Relaxed surfaces of Ca3MgSi2O8 (P21/c)

Miller indices refer to the conventional cell with roughly a = 9.3 Å, b = 5.3 Å, c = 13.3 Å, beta = 91.9°. A slab's termination, or an adsorbate's site, needn't be the most stable one. Unless it was free, the lattice is the bulk crystal's, which may come from another functional.

A (100) slab (24 Ca, 8 Mg, 64 O and 16 Si atoms), relaxed in r2SCAN:
112
Lattice="5.2944 0 0 0 13.2579 0 0 0 34.7919" pbc="T T F"
O 1.87 6.045 7.92
O 0.777 12.674 7.92
Ca 1.574 1.268 8.682
O 1.029 3.455 8.696
Ca 1.073 7.897 8.682
O 1.619 10.084 8.696
Si 1.518 4.972 9.049
Si 1.129 11.601 9.049
O 0.269 5.61 9.975
O 2.378 12.239 9.975
Ca 4.463 3.429 10.215
O 2.759 4.908 10.155
Ca 3.479 10.058 10.215
O 5.183 11.537 10.155
O 0.243 1.174 10.534
O 2.404 7.803 10.534
Mg 3.944 6.531 10.563
Mg 3.997 13.16 10.563
O 2.798 1.769 10.893
O 5.144 8.398 10.893
Si 1.323 1.81 11.624
Si 1.324 8.439 11.624
O 0.615 3.221 12.01
O 2.032 9.85 12.01
Ca 1.48 5.295 12.1
Ca 1.167 11.924 12.1
O 4.045 6.064 12.439
O 3.897 12.693 12.439
O 1.307 0.909 12.987
O 1.34 7.538 12.987
Ca 4.149 1.653 13.377
Ca 3.793 8.282 13.377
O 3.288 3.743 13.519
O 4.654 10.372 13.519
Si 4.012 5.166 13.783
Si 3.93 11.795 13.783
O 0.194 5.21 14.481
O 2.453 11.839 14.481
O 2.998 5.934 14.805
O 4.944 12.563 14.805
Mg 1.32 0.353 14.983
Mg 1.328 6.982 14.983
Ca 1.727 3.763 15.364
Ca 0.92 10.392 15.364
O 2.915 1.48 15.494
O 5.027 8.109 15.494
O 0.193 2.022 15.636
O 2.454 8.651 15.636
Si 4.079 2.161 16.433
Si 3.863 8.79 16.433
Ca 4.18 5.824 16.744
Ca 3.762 12.453 16.744
O 3.61 3.661 16.79
O 4.331 10.29 16.79
O 1.4 6.107 16.975
O 1.247 12.735 16.975
O 4.048 1.282 17.817
O 3.894 7.911 17.817
Ca 1.532 1.564 18.048
O 0.963 3.727 18.002
Ca 1.115 8.193 18.048
O 1.684 10.356 18.002
Si 1.432 5.227 18.359
Si 1.216 11.856 18.359
O 2.841 5.366 19.156
O 5.101 11.995 19.156
O 0.268 5.909 19.298
O 2.379 12.537 19.298
Ca 4.374 3.626 19.428
Ca 3.567 10.254 19.428
Mg 3.975 0.406 19.809
Mg 3.967 7.035 19.809
O 0.35 1.454 19.987
O 2.297 8.083 19.987
O 2.841 2.178 20.311
O 5.101 8.807 20.311
Si 1.365 2.222 21.009
Si 1.282 8.851 21.009
O 0.641 3.645 21.273
O 2.007 10.274 21.273
Ca 1.502 5.735 21.415
Ca 1.145 12.364 21.415
O 3.954 6.479 21.805
O 3.987 13.108 21.805
O 1.397 1.324 22.353
O 1.25 7.953 22.353
Ca 4.128 2.093 22.692
Ca 3.814 8.722 22.692
O 3.262 4.167 22.782
O 4.679 10.796 22.782
Si 3.97 5.578 23.168
Si 3.972 12.207 23.168
O 0.151 5.619 23.899
O 2.497 12.248 23.899
Mg 1.297 0.857 24.228
Mg 1.35 7.486 24.228
O 2.891 6.214 24.258
O 5.051 12.843 24.258
O 0.111 2.48 24.637
Ca 1.815 3.959 24.577
O 2.536 9.109 24.637
Ca 0.832 10.588 24.577
O 2.916 1.779 24.817
O 5.025 8.407 24.817
Si 4.166 2.416 25.743
Si 3.776 9.045 25.743
O 3.676 3.933 26.096
Ca 4.221 6.12 26.11
O 4.266 10.562 26.096
Ca 3.72 12.749 26.11
O 4.517 1.343 26.872
O 3.425 7.972 26.872

A (001) slab (12 Ca, 4 Mg, 32 O and 8 Si atoms), relaxed in r2SCAN with the first 26 atoms held:
56
Lattice="5.2944 0 0 0 9.3446 0 0 0 28.4221" pbc="T T F"
O 3.103 6.756 11.721
O 4.171 4.407 11.86
O 1.575 9.023 11.913
O 0.219 1.857 12.015
Ca 4.084 8.881 11.954
Ca 1.381 4.179 12.197
O 2.798 1.944 12.592
Si 4.087 5.83 12.649
O 0.275 6.526 12.56
Si 1.449 1.069 12.777
O 3.374 5.727 14.09
Ca 1.712 7.432 14.11
O 3.654 8.857 14.134
O 1.007 0.757 14.289
Ca 4.359 2.182 14.313
O 0.727 3.887 14.332
Si 4.096 8.544 15.645
Si 1.44 3.784 15.773
O 0.151 7.669 15.83
O 2.922 3.088 15.863
Ca 4.028 5.435 16.225
O 2.867 7.757 16.407
O 4.223 0.591 16.51
Ca 1.437 0.733 16.468
O 1.524 5.206 16.562
O 0.455 2.857 16.701
O 4.5 0.296 7.675
Ca 3.756 2.434 7.74
O 1.91 3.7 7.671
Si 3.978 8.948 9.017
Si 1.248 3.988 9.106
O 4.914 3.665 9.169
O 2.604 8.101 9.161
Ca 3.888 5.861 9.662
Ca 1.295 0.778 9.826
O 1.418 5.47 9.794
O 5.096 8.057 9.847
O 3.732 0.93 9.992
O 2.026 2.993 10.153
Mg 1.416 7.253 10.735
Mg 3.891 2.645 11
Mg 1.244 6.969 17.422
Mg 4.063 2.36 17.687
O 4.673 6.621 18.269
O 1.085 8.683 18.43
O 2.449 1.557 18.575
O 4.065 4.144 18.629
Ca 3.942 8.836 18.596
Ca 1.24 3.753 18.76
O 5.251 1.513 19.261
Si 3.895 5.626 19.316
O 2.267 5.949 19.253
Si 1.331 0.666 19.405
Ca 1.109 7.18 20.682
O 1.853 9.318 20.747
O 4.558 5.913 20.751

A (11-1) slab (36 Ca, 12 Mg, 96 O and 24 Si atoms), relaxed in r2SCAN with the first 76 atoms held:
168
Lattice="10.7402 0 0 -3.0784 13.9401 0 0 0 29.1849" pbc="T T F"
Ca -0.193 5.691 11.887
O 8.046 10.2 11.875
O 2.588 5.075 11.951
O 7.818 5.063 12.021
Ca 5.175 5.48 12.023
O 3.31 12.805 12.025
O -2.036 12.778 12.11
O 6.13 12.115 12.271
Mg 2.692 0.077 12.436
O 6.884 1.747 12.402
O 0.778 12.194 12.406
Mg 4.969 13.863 12.371
O 1.532 1.825 12.536
O 9.698 1.163 12.698
O 4.352 1.135 12.783
Ca 2.486 8.46 12.784
O -0.156 8.877 12.786
O -0.384 3.74 12.933
Ca 7.855 8.249 12.92
O 5.074 8.865 12.856
Si 0.106 2.232 13.184
Si 5.548 2.127 13.273
O 5.107 3.673 13.366
Si 2.463 5.498 13.531
Si 7.914 5.387 13.604
O 1.171 6.504 13.622
Ca -0.719 10.971 13.652
O 3.742 6.443 13.882
O 9.187 6.388 13.882
O 6.623 6.324 14.015
Ca 5.154 10.867 13.986
Ca 2.275 13.198 14.307
Ca 7.591 13.44 14.264
O 4.867 13.413 14.378
O -0.817 13.721 14.375
O 7.968 4.119 14.587
O 2.201 4.338 14.617
Mg 5.16 7.634 14.633
Mg -0.108 7.74 14.552
O 2.851 11.037 14.568
O 7.824 11.256 14.598
O 5.869 1.653 14.81
O 0.184 1.961 14.807
Ca 8.201 1.935 14.921
Ca 2.777 2.176 14.878
Ca -0.102 4.508 15.198
O -1.571 9.05 15.17
O 1.31 8.931 15.303
O 6.605 8.986 15.303
Ca 5.771 4.403 15.533
O 3.88 8.87 15.563
Si 7.878 9.988 15.58
Si 2.589 9.877 15.654
O -0.055 11.702 15.819
Si -0.496 13.248 15.912
Si 4.946 13.142 16.001
O -0.022 6.509 16.329
Ca 7.937 7.125 16.265
O 5.436 11.635 16.252
O 3.778 0.299 16.402
O 5.208 6.498 16.399
Ca 2.565 6.914 16.401
O 9.173 0.272 16.487
O 3.52 13.55 16.649
Mg 5.438 1.357 16.748
Mg 0.083 1.511 16.814
O 4.274 3.181 16.779
O -1.832 13.628 16.783
O 9.662 3.259 16.914
O 7.088 2.597 17.075
O 1.742 2.57 17.16
Ca -0.123 9.895 17.162
O 2.464 10.3 17.234
O 7.974 10.311 17.164
O 7.746 5.175 17.31
Ca 5.245 9.684 17.298
Ca 2.52 4.075 7.433
O 0.217 3.876 7.548
O 4.985 3.855 7.604
O 8.726 1.453 7.692
Ca 7.298 3.593 7.957
Ca 0.121 1.398 8.214
O 4.402 0.629 8.252
O -1.244 13.573 8.257
Mg 2.318 13.046 8.442
O 4.15 13.268 8.418
O 2.284 2.219 8.546
Si 2.888 0.734 8.789
O 3.484 5.597 8.806
Si 7.913 0.756 8.897
Si 4.8 4.628 9.02
Si -0.257 4.208 9.062
O 8.956 4.791 9.256
O 6.959 1.986 9.42
O 6.222 5.32 9.397
O 0.842 5.134 9.834
Ca 2.17 9.468 9.755
O -0.214 2.81 9.94
Ca 7.67 9.385 9.885
O 1.803 11.889 9.871
O 7.504 11.694 9.964
Ca -0.82 12.151 10.037
O -0.345 9.82 10.111
Ca 5.174 11.983 10.077
O 5.275 9.715 10.152
O 8.68 0.306 10.268
O 4.425 3.671 10.312
Mg 7.766 6.062 10.308
Mg 2.419 6.248 10.31
O 3.004 0.503 10.426
Ca 5.125 1.542 10.526
Ca 2.1 3.094 10.787
O 1.115 7.763 10.81
O -1.575 7.578 10.913
O 3.764 7.66 10.92
O 6.499 7.602 11.065
Ca 8.6 2.71 11.19
Si 5.124 8.504 11.231
Si -0.28 8.575 11.16
Si 2.112 11.839 11.539
Si 7.57 11.743 11.614
O 2.576 10.299 11.657
O 2.476 5.075 17.528
Si 2.94 3.536 17.646
Si 8.222 3.632 17.571
Si 5.332 6.8 18.024
Si -0.072 6.871 17.954
Ca 7.192 12.665 17.995
O -1.447 7.773 18.12
O 1.288 7.714 18.264
O 6.627 7.796 18.272
O 3.937 7.611 18.375
Ca 2.952 12.281 18.398
Ca -0.074 13.833 18.659
O 5.126 0.932 18.759
O 10.19 1.129 18.917
Mg 2.633 9.127 18.875
Mg 8.026 9.312 18.877
O 0.626 11.704 18.873
O -0.223 5.659 19.033
Ca 5.871 3.224 19.148
Ca -0.122 3.392 19.108
O 5.397 5.555 19.074
O 8.288 3.681 19.221
O 5.266 12.565 19.245
O 3.249 3.485 19.314
Ca 8.122 5.989 19.3
Ca 2.881 5.907 19.43
O 4.21 10.241 19.351
O -1.171 10.055 19.788
O -1.907 13.388 19.765
O 6.836 10.583 19.929
Si 5.308 11.167 20.123
Si 0.251 10.746 20.165
Si 0.217 0.678 20.288
Si 5.242 0.701 20.396
O 1.568 9.778 20.379
O 2.768 13.156 20.639
Mg 2.733 2.328 20.742
O 0.902 2.107 20.767
O 3.728 0.805 20.933
O 6.296 1.801 20.927
Ca 8.009 0.036 20.971
Ca -2.246 11.781 21.228
O 7.066 13.922 21.493
O 0.067 11.52 21.58
O 4.835 11.498 21.637
Ca 2.532 11.299 21.752

A (10-2) slab (24 Ca, 8 Mg, 64 O and 16 Si atoms), relaxed in r2SCAN with the first 44 atoms held:
112
Lattice="5.2944 0 0 0 22.4706 0 0 0 26.1077" pbc="T T F"
Si 1.208 9.21 11.189
Si 1.44 20.446 11.189
Ca 4.359 0.13 11.424
O 1.123 7.596 11.39
Ca 3.582 11.366 11.424
O 1.524 18.832 11.39
Mg 1.368 5.638 11.708
Mg 1.279 16.874 11.708
Ca 4.084 3.657 11.77
Ca 3.913 7.61 11.797
Ca 3.857 14.893 11.77
Ca 4.028 18.845 11.797
O 1.575 3.567 11.887
O 1.072 14.802 11.887
Si 1.449 1.934 12.008
Si 1.198 13.169 12.008
O 1.92 9.977 12.413
O 0.727 21.212 12.413
O 2.798 1.336 12.674
O 5.143 12.571 12.674
O 5.075 5.627 13.019
O 2.867 16.862 13.019
O 0.219 1.747 13.089
O 2.428 12.983 13.089
O 2.496 6.038 13.434
O 0.151 17.274 13.434
O 4.567 8.633 13.694
O 3.374 19.868 13.694
Si 3.845 5.441 14.099
Si 4.096 16.676 14.099
O 3.719 3.807 14.221
O 4.223 15.043 14.221
Ca 1.21 3.717 14.338
Ca 1.266 11 14.311
Ca 1.437 14.953 14.338
Ca 1.381 22.235 14.311
Mg 3.927 1.736 14.4
Mg 4.015 12.971 14.4
Ca 0.935 7.244 14.684
O 3.77 11.013 14.717
Ca 1.712 18.479 14.684
O 4.171 22.249 14.717
Si 3.855 9.399 14.918
Si 4.087 20.635 14.918
O 2.64 1.825 7.684
O 0.007 13.06 7.684
O 0.048 2.13 7.991
O 2.599 13.366 7.991
O 2.925 5.396 8.175
O 5.017 16.631 8.175
Ca 1.233 0.355 8.577
Si 3.942 1.677 8.593
Ca 1.414 11.591 8.577
Si 4 12.912 8.593
Ca 1.63 3.484 8.824
Ca 1.017 14.72 8.824
O 4.071 0.018 8.901
O 3.87 11.253 8.901
Ca 1.429 7.036 9.033
O 4.32 7.479 9.039
Ca 1.219 18.271 9.033
O 3.622 18.714 9.039
Mg 3.925 9.381 9.247
Mg 4.017 20.617 9.247
Si 3.981 5.849 9.287
Si 3.96 17.084 9.287
O 0.16 5.224 9.655
O 2.003 9.332 9.725
O 2.487 16.46 9.655
O 0.644 20.567 9.725
O 3.624 2.44 10.013
O 4.317 13.676 10.013
O 1.014 1.199 10.651
O 3.102 5.76 10.678
O 1.633 12.434 10.651
O 4.839 16.995 10.678
O 4.933 9.612 10.911
O 3.008 20.847 10.911
O 2.286 8.998 15.197
O 0.361 20.233 15.197
O 2.192 1.615 15.43
O 0.455 12.85 15.43
O 4.281 6.176 15.457
O 3.661 17.411 15.457
O 1.67 4.934 16.095
O 0.977 16.169 16.095
O 4.65 9.278 16.383
O 3.291 20.513 16.383
O 5.135 2.15 16.453
O 2.807 13.386 16.453
Si 1.313 1.525 16.821
Si 1.334 12.761 16.821
Mg 1.278 9.228 16.861
Mg 1.369 20.464 16.861
Ca 3.866 0.338 17.075
O 1.673 11.131 17.069
Ca 4.076 11.574 17.075
O 0.975 22.367 17.069
O 1.223 7.356 17.206
O 1.424 18.592 17.206
Ca 3.664 3.89 17.283
Ca 4.277 15.125 17.283
Si 1.353 5.697 17.514
Ca 4.061 7.019 17.531
Si 1.294 16.933 17.514
Ca 3.88 18.254 17.531
O 2.37 1.979 17.932
O 0.278 13.214 17.932
O 5.246 5.244 18.116
O 2.695 16.479 18.116
O 2.654 5.549 18.424
O 5.287 16.785 18.424
